Relaxed structures from a DFT study of the hcp Ti(0001) / Si-terminated fluorite CoSi2(111) junction

They can include metastable forms and reference structures, such as a clean host or a free molecule. Learned potentials proposed many of the starting structures, and made any amorphous part.

The stack (28 Co, 56 Si and 58 Ti atoms, net moment 18.9 μB), relaxed in r2SCAN under constraints:
142
Lattice="10.0571 0 0 -5.0285 8.7097 0 0 0 36" pbc="T T F"
Ti 3.352 0 6.5
Ti 8.381 0 6.5
Ti 0.838 1.452 6.5
Ti 5.867 1.452 6.5
Ti -1.676 2.903 6.5
Ti 3.352 2.903 6.5
Ti 0.838 4.355 6.5
Ti 5.867 4.355 6.5
Ti -1.676 5.806 6.5
Ti 3.352 5.806 6.5
Ti -4.19 7.258 6.5
Ti 0.838 7.258 6.5
Ti 0 0 8.839
Ti 5.029 0 8.839
Ti 2.514 1.452 8.839
Ti 7.543 1.452 8.839
Ti 0 2.903 8.839
Ti 5.029 2.903 8.839
Ti -2.514 4.355 8.839
Ti 2.514 4.355 8.839
Ti 0 5.806 8.839
Ti 5.029 5.806 8.839
Ti -2.514 7.258 8.839
Ti 2.514 7.258 8.839
Ti 3.32 0.059 11.186
Ti 5.849 1.487 11.223
Ti -1.608 2.902 11.186
Ti 5.887 4.323 11.214
Ti 3.319 5.749 11.185
Ti -1.656 5.839 11.215
Ti 0.817 7.223 11.224
Ti 5.829 7.258 11.215
Ti 3.393 8.708 11.223
Ti 0.87 1.433 11.329
Ti 3.354 2.94 11.329
Ti 0.807 4.338 11.33
Ti 7.51 1.487 13.447
Ti -2.511 4.357 13.401
Ti 5.029 5.803 13.402
Ti -2.517 7.258 13.401
Ti 2.565 7.27 13.446
Ti -0.012 8.662 13.445
Ti 5.037 3.087 13.671
Ti -0.164 5.719 13.677
Ti -4.869 8.612 13.674
Ti 2.656 1.538 13.753
Ti 0.005 2.739 13.754
Ti 2.372 4.435 13.753
Ti 8.408 0.153 15.687
Ti 5.726 1.397 15.687
Ti 8.006 3.001 15.706
Ti 3.624 6.086 15.707
Ti 0.961 7.164 15.686
Ti -1.57 8.334 15.703
Ti -3.35 5.804 16.02
Ti 1.026 1.117 16.148
Ti 3.554 3.231 16.147
Ti 0.463 4.362 16.149
Si 5.994 3.66 17.38
Si -1.131 6.261 17.375
Si 5.206 7.499 17.377
Si 6.709 0 17.665
Si 3.101 1.237 17.677
Si -0.472 2.507 17.677
Si 2.414 4.964 17.68
Co -1.889 4.212 18.072
Co 4.599 5.342 18.072
Co -2.695 7.865 18.07
Co 8.886 0.453 18.187
Co 5.229 1.659 18.188
Co 1.681 2.902 18.234
Co 0.986 6.598 18.185
Si 0.964 0.803 19.021
Si 7.401 2.12 18.964
Si 3.858 3.33 19.021
Si 0.223 4.574 19.021
Si -3.347 5.806 18.951
Si 3.173 7.052 18.964
Si -0.5 8.247 18.963
Si 8.866 0.416 20.521
Si 5.267 1.658 20.522
Si 1.679 2.901 20.532
Si -1.923 4.16 20.456
Si 4.571 5.393 20.456
Si 0.962 6.63 20.521
Si -2.637 7.861 20.455
Co 7.425 2.081 21.23
Co -3.35 5.805 21.231
Co 3.123 7.046 21.23
Co -0.483 8.289 21.23
Co 0.97 0.815 21.259
Co 3.84 3.331 21.26
Co 0.227 4.559 21.259
Si 3.123 1.243 21.988
Si -0.48 2.479 21.988
Si 5.993 3.738 21.988
Si 2.391 4.982 21.988
Si -1.205 6.221 21.988
Si 5.272 7.456 21.988
Si 1.677 8.708 21.98
Si 0.956 0.822 23.548
Si 7.421 2.066 23.548
Si 3.829 3.31 23.548
Si 0.237 4.555 23.548
Si 6.702 5.799 23.548
Si 3.111 7.043 23.548
Si -0.481 8.287 23.548
Co 3.111 1.237 24.291
Co -0.481 2.481 24.291
Co 5.984 3.725 24.291
Co 2.392 4.969 24.291
Co -1.2 6.214 24.291
Co 5.266 7.458 24.291
Co 1.674 8.702 24.291
Si 8.858 0.407 25.034
Si 5.266 1.651 25.034
Si 1.674 2.896 25.034
Si -1.918 4.14 25.034
Si 4.547 5.384 25.034
Si 0.956 6.628 25.034
Si -2.636 7.873 25.034
Si 3.111 1.237 26.592
Si -0.481 2.481 26.592
Si 5.984 3.725 26.592
Si 2.392 4.969 26.592
Si -1.2 6.214 26.592
Si 5.266 7.458 26.592
Si 1.674 8.702 26.592
Co 8.858 0.407 27.335
Co 5.266 1.651 27.335
Co 1.674 2.896 27.335
Co -1.918 4.14 27.335
Co 4.547 5.384 27.335
Co 0.956 6.628 27.335
Co -2.636 7.873 27.335
Si 0.956 0.822 28.078
Si 7.421 2.066 28.078
Si 3.829 3.31 28.078
Si 0.237 4.555 28.078
Si 6.702 5.799 28.078
Si 3.111 7.043 28.078
Si -0.481 8.287 28.078

The stack (28 Co, 56 Si and 60 Ti atoms, net moment 10.9 μB), relaxed in r2SCAN under constraints:
144
Lattice="10.0571 0 0 -5.0285 8.7097 0 0 0 36" pbc="T T F"
Ti 3.352 0 6.5
Ti 8.381 0 6.5
Ti 0.838 1.452 6.5
Ti 5.867 1.452 6.5
Ti -1.676 2.903 6.5
Ti 3.352 2.903 6.5
Ti 0.838 4.355 6.5
Ti 5.867 4.355 6.5
Ti -1.676 5.806 6.5
Ti 3.352 5.806 6.5
Ti -4.19 7.258 6.5
Ti 0.838 7.258 6.5
Ti 0 0 8.839
Ti 5.029 0 8.839
Ti 2.514 1.452 8.839
Ti 7.543 1.452 8.839
Ti 0 2.903 8.839
Ti 5.029 2.903 8.839
Ti -2.514 4.355 8.839
Ti 2.514 4.355 8.839
Ti 0 5.806 8.839
Ti 5.029 5.806 8.839
Ti -2.514 7.258 8.839
Ti 2.514 7.258 8.839
Ti 5.807 4.338 11.131
Ti 0.854 4.416 11.13
Ti 3.353 5.807 11.12
Ti 3.398 8.666 11.13
Ti 0.881 1.423 11.172
Ti 5.819 1.43 11.172
Ti -1.671 5.86 11.173
Ti 3.353 0.001 11.269
Ti 3.316 2.837 11.393
Ti -1.675 2.905 11.359
Ti -4.113 7.26 11.393
Ti 0.8 7.325 11.394
Ti 7.388 1.22 13.359
Ti 0.281 2.886 13.36
Ti -2.637 4.606 13.361
Ti 2.5 4.47 13.506
Ti 4.939 5.737 13.506
Ti 2.622 7.216 13.506
Ti 9.863 0.177 13.581
Ti 5.279 2.985 13.581
Ti -0.054 5.551 13.58
Ti 4.903 0.271 13.773
Ti 2.344 1.209 13.775
Ti -2.217 7.233 13.774
Ti -1.673 2.903 15.041
Ti 3.579 2.921 15.67
Ti 0.74 7.058 15.669
Ti 5.743 7.448 15.67
Ti 7.751 0.066 15.835
Ti 1.102 3.778 15.835
Ti 6.24 4.874 15.836
Ti 3.354 5.808 15.906
Ti 3.354 0.002 16.35
Ti -0.013 1.218 16.415
Ti 6.093 2.313 16.415
Ti -1.042 5.185 16.416
Si 5.592 0.238 17.695
Si 2.032 1.823 17.696
Si -1.673 2.906 17.68
Si -2.588 6.656 17.696
Si 4.718 4.138 17.786
Si 1.226 5.463 17.786
Si 4.119 7.826 17.786
Co 4.158 1.994 18.317
Co -0.35 7.021 18.317
Co -3.799 8.412 18.317
Co 7.714 0.822 18.356
Co 0.468 3.368 18.357
Co 6.914 4.528 18.357
Co 3.355 5.809 18.496
Si 3.356 0.002 19.2
Si -0.225 1.286 19.2
Si 6.258 2.461 19.2
Si 2.649 3.713 19.201
Si -0.994 4.968 19.201
Si 5.524 6.245 19.2
Si 1.894 7.469 19.2
Si 7.671 0.831 20.698
Si 4.086 2.06 20.676
Si 0.476 3.326 20.699
Si 6.942 4.557 20.698
Si -0.259 7.047 20.676
Si -3.824 8.317 20.676
Si 3.353 5.808 20.787
Co 3.353 0.002 21.456
Co -0.235 1.246 21.457
Co 6.225 2.486 21.457
Co 2.642 3.716 21.454
Co -0.96 4.982 21.457
Co 5.52 6.238 21.454
Co 1.897 7.47 21.454
Si 5.5 0.419 22.199
Si 1.916 1.654 22.2
Si -1.677 2.904 22.205
Si 4.796 4.152 22.2
Si 1.196 5.386 22.2
Si -2.389 6.642 22.199
Si 4.063 7.886 22.2
Si -0.244 1.242 23.761
Si 6.222 2.486 23.761
Si 2.63 3.73 23.761
Si -0.962 4.974 23.761
Si 5.503 6.218 23.761
Si 1.912 7.463 23.761
Si -1.68 8.707 23.761
Co 5.503 0.412 24.504
Co 1.912 1.656 24.504
Co 8.377 2.9 24.504
Co 4.785 4.145 24.504
Co 1.193 5.389 24.504
Co -2.399 6.633 24.504
Co 4.067 7.877 24.504
Si 7.658 0.827 25.247
Si 4.067 2.071 25.247
Si 0.475 3.315 25.247
Si 6.94 4.559 25.247
Si 3.348 5.804 25.247
Si -0.244 7.048 25.247
Si -3.835 8.292 25.247
Si 5.503 0.412 26.804
Si 1.912 1.656 26.804
Si 8.377 2.9 26.804
Si 4.785 4.145 26.804
Si 1.193 5.389 26.804
Si -2.399 6.633 26.804
Si 4.067 7.877 26.804
Co 7.658 0.827 27.548
Co 4.067 2.071 27.548
Co 0.475 3.315 27.548
Co 6.94 4.559 27.548
Co 3.348 5.804 27.548
Co -0.244 7.048 27.548
Co -3.835 8.292 27.548
Si -0.244 1.242 28.291
Si 6.222 2.486 28.291
Si 2.63 3.73 28.291
Si -0.962 4.974 28.291
Si 5.503 6.218 28.291
Si 1.912 7.463 28.291
Si -1.68 8.707 28.291

One of the parted halves (60 Ti atoms), relaxed in r2SCAN with the first 24 atoms held:
60
Lattice="10.0571 0 0 -5.0285 8.7097 0 0 0 36" pbc="T T F"
Ti 3.352 0 6.5
Ti 8.381 0 6.5
Ti 0.838 1.452 6.5
Ti 5.867 1.452 6.5
Ti -1.676 2.903 6.5
Ti 3.352 2.903 6.5
Ti 0.838 4.355 6.5
Ti 5.867 4.355 6.5
Ti -1.676 5.806 6.5
Ti 3.352 5.806 6.5
Ti -4.19 7.258 6.5
Ti 0.838 7.258 6.5
Ti 0 0 8.839
Ti 5.029 0 8.839
Ti 2.514 1.452 8.839
Ti 7.543 1.452 8.839
Ti 0 2.903 8.839
Ti 5.029 2.903 8.839
Ti -2.514 4.355 8.839
Ti 2.514 4.355 8.839
Ti 0 5.806 8.839
Ti 5.029 5.806 8.839
Ti -2.514 7.258 8.839
Ti 2.514 7.258 8.839
Ti 3.352 -0.001 11.196
Ti 5.865 1.45 11.194
Ti 0.837 1.452 11.195
Ti -1.677 2.905 11.196
Ti 3.351 2.904 11.193
Ti 0.838 4.354 11.193
Ti 5.869 4.355 11.194
Ti -1.679 5.806 11.195
Ti 3.35 5.807 11.196
Ti -4.189 7.258 11.193
Ti 0.838 7.259 11.195
Ti 3.351 8.707 11.193
Ti 2.524 1.44 13.602
Ti 7.55 1.446 13.594
Ti 0.007 2.91 13.599
Ti 5.035 2.915 13.589
Ti 2.505 4.353 13.601
Ti 7.535 4.356 13.608
Ti 0.005 5.801 13.593
Ti 5.032 5.802 13.594
Ti -2.514 7.267 13.601
Ti 2.51 7.266 13.606
Ti -0.011 8.705 13.602
Ti 5.02 8.705 13.59
Ti 8.385 0.004 15.786
Ti 0.835 1.445 15.763
Ti 5.866 1.456 15.756
Ti -1.673 2.9 15.774
Ti 3.36 2.902 15.766
Ti 0.835 4.357 15.785
Ti 5.858 4.356 15.789
Ti -1.67 5.811 15.771
Ti 3.355 5.804 15.772
Ti 0.831 7.253 15.778
Ti 5.861 7.259 15.77
Ti -1.675 8.703 15.803

One of the parted halves (60 Ti atoms, net moment 30.5 μB), relaxed in r2SCAN with the first 24 atoms held:
60
Lattice="10.0571 0 0 -5.0285 8.7097 0 0 0 36" pbc="T T F"
Ti 3.352 0 6.5
Ti 8.381 0 6.5
Ti 0.838 1.452 6.5
Ti 5.867 1.452 6.5
Ti -1.676 2.903 6.5
Ti 3.352 2.903 6.5
Ti 0.838 4.355 6.5
Ti 5.867 4.355 6.5
Ti -1.676 5.806 6.5
Ti 3.352 5.806 6.5
Ti -4.19 7.258 6.5
Ti 0.838 7.258 6.5
Ti 0 0 8.839
Ti 5.029 0 8.839
Ti 2.514 1.452 8.839
Ti 7.543 1.452 8.839
Ti 0 2.903 8.839
Ti 5.029 2.903 8.839
Ti -2.514 4.355 8.839
Ti 2.514 4.355 8.839
Ti 0 5.806 8.839
Ti 5.029 5.806 8.839
Ti -2.514 7.258 8.839
Ti 2.514 7.258 8.839
Ti 3.354 0 11.204
Ti 8.382 0 11.204
Ti 0.838 1.451 11.204
Ti 5.867 1.451 11.203
Ti -1.676 2.904 11.204
Ti 3.353 2.904 11.204
Ti 0.839 4.355 11.204
Ti 5.868 4.355 11.204
Ti -1.676 5.806 11.204
Ti 3.352 5.806 11.204
Ti -4.19 7.259 11.203
Ti 0.839 7.259 11.204
Ti 5.026 0 13.622
Ti 2.518 1.449 13.62
Ti 7.546 1.449 13.62
Ti 0.002 2.907 13.621
Ti 5.031 2.907 13.621
Ti 2.512 4.355 13.622
Ti 7.541 4.354 13.622
Ti 0.003 5.804 13.62
Ti 5.032 5.804 13.62
Ti -2.512 7.262 13.621
Ti 2.516 7.261 13.621
Ti 5.026 8.709 13.622
Ti 3.352 0.001 15.847
Ti 8.38 0 15.846
Ti 0.839 1.452 15.84
Ti 5.868 1.452 15.84
Ti -1.676 2.902 15.842
Ti 3.353 2.903 15.841
Ti 0.838 4.356 15.846
Ti 5.866 4.355 15.846
Ti -1.675 5.807 15.84
Ti 3.353 5.807 15.841
Ti -4.19 7.257 15.842
Ti 0.838 7.257 15.841

One of the parted halves (28 Co and 56 Si atoms), relaxed in r2SCAN with the first 42 atoms held:
84
Lattice="10.0571 0 0 -5.0285 8.7097 0 0 0 36" pbc="T T F"
Si -0.244 1.242 23.761
Si 6.222 2.486 23.761
Si 2.63 3.73 23.761
Si -0.962 4.974 23.761
Si 5.503 6.218 23.761
Si 1.912 7.463 23.761
Si -1.68 8.707 23.761
Co 5.503 0.412 24.504
Co 1.912 1.656 24.504
Co 8.377 2.9 24.504
Co 4.785 4.145 24.504
Co 1.193 5.389 24.504
Co -2.399 6.633 24.504
Co 4.067 7.877 24.504
Si 7.658 0.827 25.247
Si 4.067 2.071 25.247
Si 0.475 3.315 25.247
Si 6.94 4.559 25.247
Si 3.348 5.804 25.247
Si -0.244 7.048 25.247
Si -3.835 8.292 25.247
Si 5.503 0.412 26.804
Si 1.912 1.656 26.804
Si 8.377 2.9 26.804
Si 4.785 4.145 26.804
Si 1.193 5.389 26.804
Si -2.399 6.633 26.804
Si 4.067 7.877 26.804
Co 7.658 0.827 27.548
Co 4.067 2.071 27.548
Co 0.475 3.315 27.548
Co 6.94 4.559 27.548
Co 3.348 5.804 27.548
Co -0.244 7.048 27.548
Co -3.835 8.292 27.548
Si -0.244 1.242 28.291
Si 6.222 2.486 28.291
Si 2.63 3.73 28.291
Si -0.962 4.974 28.291
Si 5.503 6.218 28.291
Si 1.912 7.463 28.291
Si -1.68 8.707 28.291
Si 5.508 0.417 17.824
Si 1.915 1.661 17.824
Si -1.677 2.905 17.824
Si 4.789 4.15 17.823
Si 1.197 5.393 17.824
Si -2.395 6.637 17.823
Si 4.071 7.882 17.824
Co 7.663 0.831 18.444
Co 4.07 2.075 18.444
Co 0.478 3.319 18.444
Co 6.945 4.564 18.444
Co 3.352 5.808 18.445
Co -0.239 7.052 18.445
Co -3.83 8.297 18.444
Si 3.352 0.001 19.167
Si -0.24 1.245 19.168
Si 6.225 2.49 19.167
Si 2.633 3.735 19.167
Si -0.958 4.979 19.167
Si 5.507 6.223 19.167
Si 1.915 7.467 19.167
Si 7.662 0.83 20.723
Si 4.07 2.074 20.722
Si 0.478 3.318 20.722
Si 6.944 4.563 20.723
Si 3.351 5.807 20.723
Si -0.24 7.051 20.723
Si -3.832 8.295 20.723
Co 3.35 0 21.469
Co -0.241 1.244 21.47
Co 6.224 2.489 21.469
Co 2.631 3.733 21.469
Co -0.96 4.977 21.469
Co 5.505 6.221 21.469
Co 1.913 7.466 21.469
Si 5.505 0.415 22.187
Si 1.913 1.659 22.187
Si 8.378 2.903 22.187
Si 4.786 4.147 22.187
Si 1.194 5.392 22.187
Si -2.397 6.636 22.187
Si 4.068 7.88 22.187
